Relaxed structures from a DFT study of the reaction Al-O + NH3 → Al-NH2 + H-O of one molecule with one Al-O bond in amorphous Al2O3

They can include metastable forms, forms that only their symmetry keeps from distorting, and reference structures, such as a clean host or a free molecule. Many lattices were held, and may come from another functional. Learned potentials proposed many of the starting structures, and made any amorphous part.

A cell of the film after the reaction (44 Al, 3 H, 1 N and 66 O atoms), relaxed in r2SCAN+rVV10:
114
Lattice="10.3617 -0.0377 0.2703 -0.0327 10.7038 -0.0019 0.276 0.0016 10.5799" pbc="T T T"
Al 5.426 4.903 0.441
H 0.83 9.866 0.4
O 2.241 10.107 0.449
Al 4.949 2.009 0.452
H 7.834 10.256 0.478
O 5.235 0.209 0.637
O 4.003 3.832 0.614
H 7.275 8.775 0.661
Al 1.764 7.381 0.822
O 10.13 9.752 0.785
Al 4.463 7.818 0.901
O 9.658 5.259 1.12
Al 8.049 5.939 1.063
O 6.894 4.59 1.483
O 5.064 6.278 1.492
O 2.007 5.81 1.598
Al 2.358 4.017 1.729
O 7.489 0.576 1.828
O 10.136 1.339 1.86
O 0.397 7.655 1.951
Al 2.784 10.123 2.087
O 2.488 2.058 2.153
O 5.431 2.376 2.206
O 2.996 8.319 2.171
O 5.534 8.66 2.222
Al 0.32 5.793 2.251
O 7.714 7.12 2.32
Al 5.93 10.457 2.269
Al 10.235 9.23 2.622
Al 1.005 1.445 2.825
Al 8.617 1.377 2.781
O 0.713 4.108 2.801
O 4.148 0.203 2.938
Al 6.691 3.473 2.851
Al 5.976 6.967 2.937
O 1.216 10.344 2.924
Al 3.936 2.217 3.189
O 8.389 3.078 3.187
O 3.469 4.014 3.265
O 9.015 8.896 3.797
Al 3.188 7.883 3.917
O 4.524 6.749 4.009
O 9.728 6.005 4.056
Al 8.307 7.244 4.089
O 6.333 10.527 4.057
Al 9.824 3.59 4.237
O 8.879 0.636 4.337
O 0.414 2.106 4.345
O 7.029 5.933 4.253
Al 3.487 5.331 4.379
O 2.119 6.555 4.491
O 6.083 3.513 4.553
Al 4.707 10.646 4.711
O 4.159 1.698 4.893
O 3.302 9.365 4.879
Al 7.867 9.915 4.851
Al 0.499 6.254 5.158
O 7.125 8.274 5.209
Al 7.113 4.675 5.433
O 8.736 3.977 5.667
Al 9.943 0.836 5.805
Al 4.869 3.054 5.824
O 3.82 4.549 5.919
O 0.677 4.729 6.019
O 0.838 10.352 5.975
O 10.116 7.504 6.218
Al 2.546 9.93 6.396
O 5.228 10.076 6.37
O 8.589 10.39 6.53
Al 6.031 8.398 6.62
O 6.187 4.842 6.889
Al 0.226 8.89 6.855
O 4.843 7.246 7.088
O 10.353 2.043 7.156
O 2.988 0.7 7.27
O 5.428 2.299 7.297
Al 9.525 3.678 7.286
Al 4.43 5.586 7.334
Al 1.555 4.732 7.536
O 1.979 8.676 7.486
Al 5.099 0.577 7.709
Al 1.531 1.685 7.696
O 2.628 6.028 7.905
O 2.292 3.225 8.022
O 7.195 8.396 7.975
O 8.014 3.275 8.135
Al 8.208 10.045 8.303
Al 6.253 3.798 8.386
O 6.676 0.266 8.562
O 9.724 9.073 8.573
O 4.516 4.401 8.688
O 10.388 4.536 8.72
Al 2.419 7.542 8.785
O 4.348 10.114 8.93
O 1.319 0.92 9.294
Al 6.998 7.178 9.277
O 8.976 0.678 9.37
Al 8.085 2.181 9.512
Al 3.008 0.289 9.603
Al 3.285 3.469 9.572
O 6.56 5.467 9.555
Al 5.969 9.885 9.831
O 3.864 1.804 9.854
O 0.98 7.59 9.889
O 6.464 2.771 10.011
O 5.789 8.139 10.124
O 8.541 6.956 10.189
Al 9.68 8.389 10.178
O 3.405 7.491 10.282
O 9.47 2.711 10.527
Al 10.504 4.111 10.465
N 7.914 9.411 10.524
Al 10.219 0.997 10.63
O 1.82 3.772 10.603
